Relaxed structures: P6222 NbGe2(0001) on P63/mmc WSe2(0001)

3 cells of NbGe2(0001) on 7 of WSe2(0001), with [01-10] along [5-4-10]; the film is strained by +1.7% and +1.7% in the plane and −0.6% along its normal. The learned potential PET-MAD placed the film on the substrate, for up to three pairs of terminations. DFT then relaxed up to 6 Å on each side of the interface, with the rest of the substrate held and the rest of the film rigid, and the same atoms of each slab alone.

The interface (36 Ge, 18 Nb, 56 Se and 28 W atoms), relaxed in r2SCAN+rVV10:
138
Lattice="-1.6497 8.5719 0 -6.5986 -5.7146 0 0 0 50.4" pbc="T T F"
Se -6.592 -1.912 6.553
Se -3.293 -1.912 6.553
Se -4.942 0.946 6.553
Se -1.643 0.946 6.553
Se -6.592 3.803 6.553
Se -3.293 3.803 6.553
Se -1.643 6.66 6.553
W -6.595 -3.817 8.216
W -4.945 -0.959 8.216
W -1.646 -0.959 8.216
W -6.595 1.898 8.216
W -3.296 1.898 8.216
W -4.945 4.755 8.216
W -1.646 4.755 8.216
Se -6.595 -1.912 9.877
Se -3.296 -1.912 9.877
Se -4.945 0.945 9.877
Se -1.646 0.945 9.877
Se -6.595 3.803 9.877
Se -3.296 3.803 9.877
Se -1.646 6.66 9.877
Se -6.599 -3.81 13.193
Se -4.949 -0.952 13.193
Se -1.65 -0.952 13.193
Se -6.599 1.905 13.193
Se -3.299 1.905 13.193
Se -4.949 4.762 13.193
Se -1.65 4.762 13.193
W -6.599 -1.905 14.859
W -3.299 -1.905 14.859
W -4.949 0.952 14.859
W -1.65 0.952 14.859
W -6.599 3.81 14.859
W -3.299 3.81 14.859
W -1.65 6.667 14.859
Se -6.599 -3.81 16.525
Se -4.949 -0.952 16.525
Se -1.65 -0.952 16.525
Se -6.599 1.905 16.525
Se -3.299 1.905 16.525
Se -4.949 4.762 16.525
Se -1.65 4.762 16.525
Se -6.599 -1.905 19.735
Se -3.299 -1.905 19.735
Se -4.949 0.952 19.735
Se -1.65 0.952 19.735
Se -6.599 3.81 19.735
Se -3.299 3.81 19.735
Se -1.65 6.667 19.735
W -6.599 -3.81 21.401
W -4.949 -0.952 21.401
W -1.65 -0.952 21.401
W -6.599 1.905 21.401
W -3.299 1.905 21.401
W -4.949 4.762 21.401
W -1.65 4.762 21.401
Se -6.599 -1.905 23.067
Se -3.299 -1.905 23.067
Se -4.949 0.952 23.067
Se -1.65 0.952 23.067
Se -6.599 3.81 23.067
Se -3.299 3.81 23.067
Se -1.65 6.667 23.067
Se -6.58 -3.813 26.311
Se -4.923 -0.947 26.335
Se -3.28 1.889 26.325
Se -4.913 4.743 26.294
Se -1.59 -0.991 26.365
Se -6.603 1.864 26.379
Se -1.61 4.78 26.377
W -6.561 -1.921 28.008
W -3.276 -1.936 27.977
W -1.624 0.934 27.986
W -4.92 0.952 28.023
W -6.566 3.804 27.965
W -3.271 3.801 27.987
W -1.627 6.645 28.104
Se -6.556 -3.837 29.627
Se -3.245 1.907 29.636
Se -4.934 4.743 29.627
Se -4.892 -0.971 29.665
Se -1.702 -0.955 29.72
Se -6.548 1.96 29.741
Se -1.61 4.673 29.742
Ge -5.124 -3.136 32.417
Ge -5.959 -0.102 32.541
Ge -0.918 1.109 32.492
Ge -3.807 1.573 32.538
Nb -2.876 -0.957 32.554
Nb -6.351 2.608 32.642
Nb -1.401 3.89 32.643
Ge -3.951 4.854 32.564
Ge -1.88 6.682 32.633
Ge -4.433 -0.591 34.739
Ge -6.548 -2.433 34.756
Ge -4.923 2.358 34.815
Ge -7.75 3.271 34.761
Ge -2.779 4.16 34.823
Nb -5.495 5.152 34.846
Ge -3.263 7.098 34.81
Nb -7.145 0.401 34.93
Nb -2.215 1.36 34.874
Nb -6.319 -3.88 37.063
Ge -4.155 -1.949 37.053
Ge -6.818 -1.073 37.075
Ge -1.889 -0.093 37.071
Nb -4.665 0.874 37.062
Ge -7.467 1.882 37.076
Ge -2.503 2.798 37.084
Ge -5.184 3.727 37.074
Nb -3.016 5.646 37.068
Ge -5.228 -2.905 39.315
Nb -3.02 -1.023 39.315
Ge -5.758 -0.093 39.315
Ge -0.809 0.859 39.315
Ge -3.578 1.858 39.315
Nb -6.319 2.787 39.315
Nb -1.371 3.739 39.315
Ge -4.109 4.669 39.315
Ge -1.928 6.62 39.315
Nb -7.143 0.409 41.523
Nb -2.194 1.361 41.523
Nb -5.493 5.171 41.523
Ge -6.587 -2.401 41.558
Ge -4.396 -0.587 41.554
Ge -4.937 2.361 41.558
Ge -7.695 3.222 41.554
Ge -2.746 4.175 41.554
Ge -3.287 7.123 41.558
Nb -6.317 -3.88 43.631
Nb -4.668 0.882 43.631
Nb -3.018 5.644 43.631
Ge -4.083 -1.958 43.853
Ge -6.898 -1.017 43.852
Ge -1.949 -0.065 43.852
Ge -7.382 1.852 43.853
Ge -2.433 2.804 43.853
Ge -5.248 3.745 43.852

The strained slab of P6222 NbGe2(0001) alone (36 Ge and 18 Nb atoms), relaxed in r2SCAN+rVV10:
54
Lattice="-1.6497 8.5719 0 -6.5986 -5.7146 0 0 0 25.6" pbc="T T F"
Ge -1.344 1.049 6.772
Ge -1.303 6.389 6.752
Ge -5.198 -3.204 7.097
Ge -5.584 -0.176 7.082
Ge -3.647 1.966 7.09
Ge -4.163 4.932 7.064
Nb -3.034 -0.977 7.29
Nb -6.232 2.724 7.284
Nb -1.324 3.717 7.319
Ge -7.748 3.241 9.332
Ge -3.174 7.085 9.341
Ge -6.477 -2.458 9.396
Ge -4.371 -0.581 9.446
Nb -7.105 0.375 9.445
Ge -4.895 2.329 9.442
Ge -2.795 4.223 9.371
Nb -2.159 1.378 9.451
Nb -5.459 5.164 9.515
Ge -1.844 -0.103 11.64
Ge -7.425 1.856 11.637
Nb -6.277 -3.899 11.678
Ge -4.103 -1.956 11.692
Ge -6.806 -1.057 11.656
Nb -4.635 0.877 11.684
Ge -2.47 2.816 11.65
Ge -5.164 3.704 11.691
Nb -2.995 5.647 11.677
Ge -5.194 -2.912 13.921
Nb -2.986 -1.03 13.922
Ge -5.724 -0.101 13.922
Ge -0.775 0.852 13.922
Ge -3.544 1.85 13.921
Nb -6.285 2.779 13.922
Nb -1.336 3.732 13.922
Ge -4.075 4.662 13.922
Ge -1.894 6.612 13.921
Nb -7.109 0.401 16.129
Nb -2.16 1.354 16.129
Nb -5.459 5.164 16.129
Ge -6.553 -2.409 16.164
Ge -4.362 -0.595 16.16
Ge -4.903 2.353 16.164
Ge -7.661 3.215 16.16
Ge -2.712 4.167 16.16
Ge -3.253 7.115 16.164
Nb -6.283 -3.887 18.238
Nb -4.634 0.875 18.238
Nb -2.984 5.637 18.238
Ge -4.049 -1.965 18.46
Ge -6.864 -1.025 18.458
Ge -1.915 -0.072 18.458
Ge -7.348 1.844 18.46
Ge -2.399 2.797 18.46
Ge -5.214 3.737 18.458
